Relaxed structures: Si/Si0.09375Ge0.90625 on Si(110)

Each layer is strained to the substrate's lattice, and an alloy is one quasirandom cell.

A superlattice of the two layers (Ge58Si70), relaxed in r2SCAN:
128
Lattice="7.682 0 0 0 10.864 0 0 0 31.5785" pbc="T T T"
Si 1.921 4.066 0.961
Si 5.761 4.089 0.996
Si 0.004 5.411 0.993
Si 3.836 5.415 0.986
Si 1.921 9.519 0.996
Si 5.76 9.527 0.988
Si 0.004 10.855 0.98
Si 3.837 10.858 0.993
Si 0 1.361 2.888
Si 3.841 1.362 2.896
Si 1.921 2.711 2.883
Si 5.761 2.711 2.894
Si 0.002 6.792 2.89
Si 3.839 6.792 2.888
Si 1.92 8.143 2.894
Si 5.761 8.143 2.885
Si 1.92 4.076 4.799
Si 5.762 4.075 4.808
Si -0.001 5.431 4.806
Si 3.841 5.431 4.805
Si 1.92 9.506 4.808
Si 5.761 9.504 4.804
Si -0.001 10.862 4.805
Si 3.841 10.861 4.808
Si 0 1.357 6.725
Si 3.841 1.358 6.723
Si 1.92 2.715 6.718
Si 5.761 2.714 6.724
Si 0 6.79 6.723
Si 3.841 6.79 6.724
Si 1.92 8.147 6.725
Si 5.762 8.147 6.724
Si 0 0.001 8.648
Si 3.841 -0.001 8.641
Si 1.92 4.073 8.638
Si 5.762 4.074 8.641
Si 0 5.43 8.639
Si 3.841 5.43 8.641
Si 1.92 9.507 8.642
Si 5.761 9.507 8.641
Si 0 1.361 10.57
Si 3.841 1.36 10.557
Si 1.921 2.717 10.559
Si 5.761 2.717 10.559
Si 0 6.79 10.555
Si 3.841 6.788 10.561
Si 1.921 8.145 10.557
Si 5.761 8.145 10.557
Si 1.919 4.077 12.478
Si 5.762 4.078 12.475
Si 0 5.427 12.469
Si 3.841 5.431 12.483
Si 1.921 9.51 12.47
Si 5.761 9.51 12.471
Si 0 10.858 12.488
Si 3.841 10.86 12.469
Si -0.001 1.348 14.413
Si 3.842 1.371 14.368
Si 1.916 2.695 14.377
Si 5.766 2.696 14.372
Si 0 6.806 14.365
Si 3.841 6.814 14.385
Si 1.914 8.145 14.375
Si 5.768 8.145 14.378
Ge 3.842 0.032 16.338
Ge 1.917 4.033 16.349
Ge 5.765 4.033 16.341
Ge 0 5.468 16.336
Ge 3.841 5.46 16.347
Ge 1.888 9.499 16.342
Ge 5.794 9.496 16.348
Si -0.001 0.053 16.38
Si 0.001 1.316 18.365
Ge 3.84 1.333 18.384
Ge 1.89 2.718 18.393
Ge 5.793 2.716 18.381
Ge 0.003 6.759 18.389
Ge 3.838 6.763 18.39
Ge 1.918 8.182 18.382
Ge 5.764 8.178 18.392
Ge 3.837 0.031 20.425
Ge 0.004 0.057 20.398
Ge 5.77 4.039 20.417
Ge 0.007 5.45 20.427
Ge 3.835 5.441 20.427
Ge 1.913 9.489 20.418
Ge 5.768 9.498 20.425
Ge 1.913 4.013 20.455
Ge 0.025 1.332 22.481
Ge 3.815 1.358 22.456
Si 1.913 2.727 22.462
Ge 5.768 2.735 22.458
Ge -0.001 6.767 22.456
Ge 3.842 6.777 22.459
Ge 1.912 8.185 22.459
Ge 5.77 8.187 22.461
Si 0.004 0.047 24.503
Ge 3.838 0.029 24.485
Ge 1.918 4.022 24.461
Ge 5.764 4.047 24.491
Ge 3.835 5.446 24.486
Ge 0.006 5.45 24.486
Ge 1.89 9.512 24.492
Ge 5.793 9.518 24.49
Si 0.002 1.316 26.48
Ge 3.84 1.335 26.522
Ge 1.889 2.714 26.512
Ge 5.794 2.71 26.514
Ge 0.005 6.761 26.523
Ge 3.836 6.768 26.514
Ge 1.917 8.181 26.517
Ge 5.765 8.177 26.517
Ge 0.003 0.059 28.511
Ge 5.769 4.036 28.547
Ge 3.836 5.441 28.544
Ge 3.837 0.032 28.562
Ge 1.914 4.013 28.572
Ge 0.006 5.453 28.561
Ge 1.913 9.487 28.553
Ge 5.768 9.493 28.554
Ge 0.026 1.343 30.585
Ge 3.815 1.345 30.605
Si 1.919 2.747 30.596
Ge 5.762 2.751 30.603
Ge -0.001 6.754 30.605
Ge 3.842 6.752 30.59
Ge 1.918 8.185 30.6
Ge 5.764 8.187 30.597
